Relaxed crystal structures

ThV2O6 (C2/m), relaxed in r2SCAN:
{"group": "C2/m", "cell": {"a": 9.607, "b": 3.825, "c": 6.973, "beta": 117.34}, "sites": [["Th", "2a", 0, 0, 0], ["V", "4i", 0.8201, 0, 0.3926], ["O", "4i", 0.6553, 0, 0.1132], ["O", "4i", 0.9704, 0, 0.3145], ["O", "4i", 0.7263, 0, 0.5946]]}

Co2PtO6 (P-31m), relaxed in r2SCAN:
{"group": "P-31m", "cell": {"a": 5.046, "c": 4.489}, "sites": [["Pt", "1a", 0, 0, 0], ["Co", "2c", "1/3", "2/3", 0], ["O", "6k", 0.3482, 0, 0.2056]]}

CoPt2O6 (P-31m), relaxed in r2SCAN:
{"group": "P-31m", "cell": {"a": 5.234, "c": 4.396}, "sites": [["Co", "1a", 0, 0, 0], ["Pt", "2c", "1/3", "2/3", 0], ["O", "6k", 0.3194, 0, 0.2102]]}

ThV2O6 (C2/m), relaxed in r2SCAN:
{"group": "C2/m", "cell": {"a": 4.933, "b": 8.894, "c": 5.018, "beta": 91.97}, "sites": [["Th", "2a", 0, 0, 0], ["V", "4h", 0, 0.3405, 0.5], ["O", "4i", 0.3681, 0, 0.7211], ["O", "8j", 0.1883, 0.1817, 0.2888]]}

Ru(SeO3)2 (P-1), relaxed in r2SCAN:
{"group": "P-1", "cell": {"a": 4.925, "b": 4.913, "c": 6.203, "alpha": 90.13, "beta": 90.3, "gamma": 120.02}, "sites": [["Ru", "1a", 0, 0, 0], ["Se", "2i", 0.6681, 0.3374, 0.2996], ["O", "2i", 0.3297, 0.027, 0.1992], ["O", "2i", 0.9677, 0.3072, 0.1857], ["O", "2i", 0.683, 0.6589, 0.1827]]}

Mn2ThO6 (P-31m), relaxed in r2SCAN:
{"group": "P-31m", "cell": {"a": 4.943, "c": 5.005}, "sites": [["Th", "1a", 0, 0, 0], ["Mn", "2d", "1/3", "2/3", 0.5], ["O", "6k", 0.3701, 0, 0.2895]]}

ThTc2O6 (P-31m), relaxed in r2SCAN:
{"group": "P-31m", "cell": {"a": 5.191, "c": 5.096}, "sites": [["Th", "1a", 0, 0, 0], ["Tc", "2d", "1/3", "2/3", 0.5], ["O", "6k", 0.355, 0, 0.2803]]}

Cr2ThO6 (C2/m), relaxed in r2SCAN:
{"group": "C2/m", "cell": {"a": 5.054, "b": 8.547, "c": 4.986, "beta": 92.32}, "sites": [["Cr", "4g", 0, 0.3267, 0], ["Th", "2c", 0, 0, 0.5], ["O", "4i", 0.3598, 0, 0.7925], ["O", "8j", 0.1874, 0.188, 0.2154]]}
